Relaxed structures: Bi2Te3 on PtS2

In the stack, the two sheets are strained by up to about 3% to share a cell.

The stack (Bi18Pt13S26Te27), relaxed in r2SCAN+rVV10:
84
Lattice="12.9141 0 0 6.4571 11.184 0 0 0 27.5154" pbc="T T F"
S 7.454 0.282 7.033
S 3.958 1.138 7.025
S 13.406 2.003 7.038
S 9.947 2.856 7.032
S 6.461 3.723 7.006
S 2.971 4.592 7.02
S 12.422 5.446 7.039
S 8.949 6.307 7.03
S 5.468 7.186 7.021
S 14.901 8.043 7.036
S 11.419 8.887 7.041
S 7.941 9.75 7.038
S 17.387 10.62 7.04
Pt 5.955 1.719 8.23
Pt 2.479 2.583 8.243
Pt 8.447 4.295 8.232
Pt 4.968 5.165 8.218
Pt 14.408 6.028 8.25
Pt 7.453 7.741 8.248
Pt 12.913 0.001 8.26
Pt 9.438 0.859 8.258
Pt 11.924 3.438 8.258
Pt 10.93 6.878 8.258
Pt 16.892 8.611 8.25
Pt 13.407 9.466 8.258
Pt 9.927 10.322 8.255
S 7.93 2.294 9.45
S 4.472 3.164 9.43
S 6.954 5.719 9.436
S 16.41 6.599 9.45
S 1.985 0.581 9.473
S 11.423 1.434 9.483
S 13.916 4.028 9.467
S 10.426 4.863 9.467
S 12.917 7.458 9.476
S 9.44 8.307 9.474
S 5.969 9.172 9.472
S 15.393 10.036 9.476
S 11.907 10.906 9.464
Te 4.62 2.639 12.927
Te 13.224 2.645 12.894
Te 8.938 2.665 12.908
Te 6.759 6.399 12.923
Te 11.075 6.39 12.898
Te 15.358 6.379 12.912
Te 8.918 10.106 12.896
Te 13.231 10.107 12.899
Te 17.521 10.118 12.891
Bi 0.31 0.173 14.65
Bi 4.619 0.165 14.664
Bi 8.925 0.162 14.656
Bi 2.452 3.896 14.665
Bi 6.771 3.897 14.672
Bi 11.069 3.899 14.657
Bi 4.613 7.631 14.664
Bi 8.924 7.636 14.662
Bi 13.22 7.624 14.661
Te 2.461 1.409 16.735
Te 6.765 1.414 16.735
Te 11.074 1.413 16.735
Te 4.615 5.142 16.732
Te 8.923 5.138 16.736
Te 13.23 5.142 16.741
Te 6.764 8.867 16.736
Te 11.069 8.866 16.746
Te 15.374 8.875 16.74
Bi 4.616 2.654 18.817
Bi 8.922 2.657 18.816
Bi 13.223 2.655 18.816
Bi 6.767 6.386 18.817
Bi 11.071 6.385 18.813
Bi 15.373 6.382 18.816
Bi 8.921 10.111 18.816
Bi 13.225 10.109 18.815
Bi 17.528 10.112 18.816
Te 0.31 0.17 20.565
Te 4.613 0.171 20.566
Te 8.919 0.169 20.566
Te 2.462 3.9 20.565
Te 6.766 3.897 20.564
Te 11.072 3.897 20.566
Te 4.616 7.626 20.565
Te 8.92 7.625 20.566
Te 13.224 7.626 20.567
